Relaxed structures from a DFT study of atomic F adsorbed on fluorinated bixbyite In2O3(111), with 10.1 F per nm²

They can include metastable forms and reference structures, such as a clean host or a free molecule. Learned potentials proposed many of the starting structures, and made any amorphous part.

A slab (F19In48O63, net moment 1 μB), relaxed in r2SCAN+rVV10 with the first 40 atoms held:
130
Lattice="14.3236 0 0 -7.1618 12.4046 0 0 0 26" pbc="T T F"
O -0.072 6.263 5
O 1.769 9.211 5
O -1.705 9.331 5
O 3.417 6.011 5.369
O -3.668 6.436 5.37
O 0.243 12.359 5.369
O 10.505 0.03 5.508
O 8.788 2.981 5.468
O 1.933 3.287 5.507
O 5.347 3.3 5.468
O 7.343 6.12 5.468
O 9.039 9.083 5.508
In -0.003 8.268 5.784
In 6.966 1.944 5.857
In 9.152 5.06 5.857
In 5.36 5.396 5.857
In -1.804 5.543 5.966
In 3.259 8.071 5.965
In -1.462 11.191 5.966
In 10.611 2.016 6.104
In 3.6 2.203 6.105
In 1.517 5.307 6.093
In 7.268 8.181 6.105
In -3.327 8.433 6.094
In 1.802 11.065 6.093
In 0.326 2.225 6.333
In -5.4 11.005 6.333
In 5.066 11.575 6.333
O 1.904 0.682 6.372
O 12.775 1.308 6.37
O 6.798 10.41 6.373
O 5.116 0.781 6.595
O 11.085 4.04 6.595
O 5.277 7.579 6.595
O -0.346 4.232 6.854
O 3.665 9.989 6.854
O -3.326 10.585 6.854
O 1.596 7.308 7.069
O -1.633 7.364 7.07
O 0.03 10.133 7.069
O 7.239 2.24 7.917
O 5.449 5.079 7.947
O 8.835 5.207 7.954
O 10.539 1.755 8.198
O 3.446 2.409 8.213
O 7.458 8.189 8.242
O 1.893 4.923 8.375
O -3.936 8.297 8.357
O 1.97 11.603 8.352
O 0.325 1.989 8.49
O -5.609 11.16 8.485
O 5.306 11.655 8.463
In 5.359 1.327 8.737
In 10.513 3.908 8.72
In 12.607 1.314 8.774
In 5.596 7.107 8.805
In 6.872 10.206 8.842
In 2.062 0.864 8.862
In 7.165 4.11 8.983
In -0.009 4.194 9.005
In -3.587 10.32 8.976
In 3.551 10.306 8.974
In 8.712 1.138 9.105
In 3.768 4.331 9.127
In -2.035 7.453 9.11
In 1.702 6.981 9.157
In 8.92 7.01 9.221
In 0.244 10.5 9.151
O 12.388 3.329 9.493
O 10.803 5.862 9.477
O -3.225 12.37 9.476
O -0.32 6.312 9.647
O 5.197 9.05 9.558
O -1.6 9.539 9.558
O 6.837 0.136 9.668
O 1.81 9.049 9.72
O 3.775 6.513 9.753
O 5.475 3.139 9.904
O 8.903 3.216 9.929
O 7.093 5.949 9.998
O 12.775 0.89 10.876
O 1.827 0.89 10.987
O 7.191 10.475 10.964
O 3.711 10.778 11.038
O 0.176 3.975 11.116
O -3.857 10.252 11.107
O 9.077 0.82 11.168
O 3.324 4.247 11.223
O -2.303 7.464 11.274
O 8.935 7.562 11.251
F 1.581 6.511 11.406
O 0.165 10.57 11.499
In -1.568 2.898 11.659
F 5.854 7.401 11.746
In -1.792 9.434 11.745
In -3.603 12.303 11.679
In 0.126 0.041 11.85
F -2.344 4.854 11.781
In 5.332 9.514 11.777
In 7.126 0.206 11.876
In -0.621 6.196 11.92
In 3.718 6.395 11.933
In 1.981 9.59 11.895
O 5.23 1.104 12.027
In 4.954 3.135 11.977
F 7.055 3.595 12.034
In 10.906 0.169 12.085
In 9.148 2.895 12.059
In 7.475 5.993 12.093
In 8.773 9.436 12.17
O 9.279 4.938 12.336
O 3.574 8.412 12.442
In 1.683 3.787 12.528
F -0.008 8.217 12.495
O 11.048 2.183 12.625
In 10.47 6.619 12.598
F 5.409 5.197 12.734
F 0.065 1.977 12.941
F -2.116 11.095 12.929
F -5.433 11.486 13.014
F 5.541 11.617 12.961
F 3.157 2.497 13.217
F 6.936 9.264 13.209
F 2.384 11.287 13.222
F 7.898 1.561 13.316
F -3.866 8.69 13.286
F 0.186 4.983 13.452
F 2.803 5.349 13.519
F -2.081 6.507 13.66
F 8.382 6.951 13.708

A slab (F19In48O63, net moment 1 μB), relaxed in r2SCAN+rVV10 with the first 40 atoms held:
130
Lattice="14.3236 0 0 -7.1618 12.4046 0 0 0 26" pbc="T T F"
O -0.072 6.263 5
O 1.769 9.211 5
O -1.705 9.331 5
O 3.417 6.011 5.369
O -3.668 6.436 5.37
O 0.243 12.359 5.369
O 10.505 0.03 5.508
O 8.788 2.981 5.468
O 1.933 3.287 5.507
O 5.347 3.3 5.468
O 7.343 6.12 5.468
O 9.039 9.083 5.508
In -0.003 8.268 5.784
In 6.966 1.944 5.857
In 9.152 5.06 5.857
In 5.36 5.396 5.857
In -1.804 5.543 5.966
In 3.259 8.071 5.965
In -1.462 11.191 5.966
In 10.611 2.016 6.104
In 3.6 2.203 6.105
In 1.517 5.307 6.093
In 7.268 8.181 6.105
In -3.327 8.433 6.094
In 1.802 11.065 6.093
In 0.326 2.225 6.333
In -5.4 11.005 6.333
In 5.066 11.575 6.333
O 1.904 0.682 6.372
O 12.775 1.308 6.37
O 6.798 10.41 6.373
O 5.116 0.781 6.595
O 11.085 4.04 6.595
O 5.277 7.579 6.595
O -0.346 4.232 6.854
O 3.665 9.989 6.854
O -3.326 10.585 6.854
O 1.596 7.308 7.069
O -1.633 7.364 7.07
O 0.03 10.133 7.069
O 7.232 2.203 7.925
O 5.439 5.049 7.948
O 8.803 5.135 7.915
O 10.548 1.799 8.204
O 3.446 2.386 8.222
O 7.46 8.183 8.222
O -3.906 8.281 8.296
O 1.951 11.582 8.324
O 1.945 4.905 8.366
O 0.307 2.005 8.481
O -5.629 11.129 8.462
O 5.29 11.676 8.461
In 2.041 0.835 8.83
In 5.347 1.283 8.782
In 12.582 1.346 8.788
In 10.528 4.026 8.759
In 5.627 7.091 8.835
In 6.849 10.194 8.848
In 7.164 4.078 8.99
In 0.033 4.179 8.996
In -3.643 10.287 9.002
In 3.532 10.328 8.987
In 8.723 1.14 9.082
In 8.956 6.944 9.086
In 1.798 6.971 9.129
In -2.036 7.393 9.138
In 3.805 4.276 9.197
In 0.204 10.444 9.178
O -1.926 3.397 9.544
O 5.144 9.057 9.484
O -3.266 12.332 9.475
O 6.856 0.065 9.631
O -0.248 6.312 9.576
O -1.662 9.487 9.571
O 10.827 5.913 9.732
O 1.786 9.036 9.733
O 3.833 6.465 9.776
O 8.937 3.234 9.935
O 5.502 3.084 9.952
O 7.127 5.934 9.952
O 1.69 0.793 10.899
O 12.722 0.924 10.874
O 7.136 10.437 10.959
O 9.052 0.811 11.132
O 0.207 4.011 11.132
O 8.97 7.608 11.076
O -3.942 10.234 11.141
O 3.664 10.78 11.054
O 3.41 4.16 11.3
F 1.741 6.373 11.286
O -1.936 7.46 11.458
F 5.981 7.562 11.556
O 0.047 10.482 11.561
In -1.578 2.939 11.682
In -3.739 12.341 11.733
In 7.141 0.15 11.85
O 5.23 1.014 11.815
In -0.305 6.155 11.803
In -1.95 9.512 11.783
In 5.283 9.544 11.771
F 7.108 3.762 11.904
In -3.731 6.484 11.916
In 1.934 9.523 11.944
In -7.117 12.393 11.854
In 7.488 6.067 12.047
In 3.791 6.36 11.976
In 10.855 0.207 12.061
In 9.102 2.96 12.056
In 5.054 3.092 12.154
F -2.128 4.96 12.317
In 8.686 9.299 12.295
O 3.595 8.38 12.425
O 9.278 5.026 12.457
O 10.998 2.246 12.585
In 1.737 3.676 12.55
F 0.425 8.058 12.614
F 5.527 5.436 12.713
F 0.01 1.995 12.918
F 2.903 2.027 12.974
F -2.299 11.134 13.023
F -5.489 11.434 13.012
F 5.446 11.746 12.995
F -3.716 8.452 13.103
F 7.827 1.625 13.21
F 2.256 11.307 13.168
F 6.789 9.534 13.283
F 0.308 5.022 13.468
F 2.86 5.245 13.526
F 8.131 7.433 13.479
F 5.294 3.04 14.096
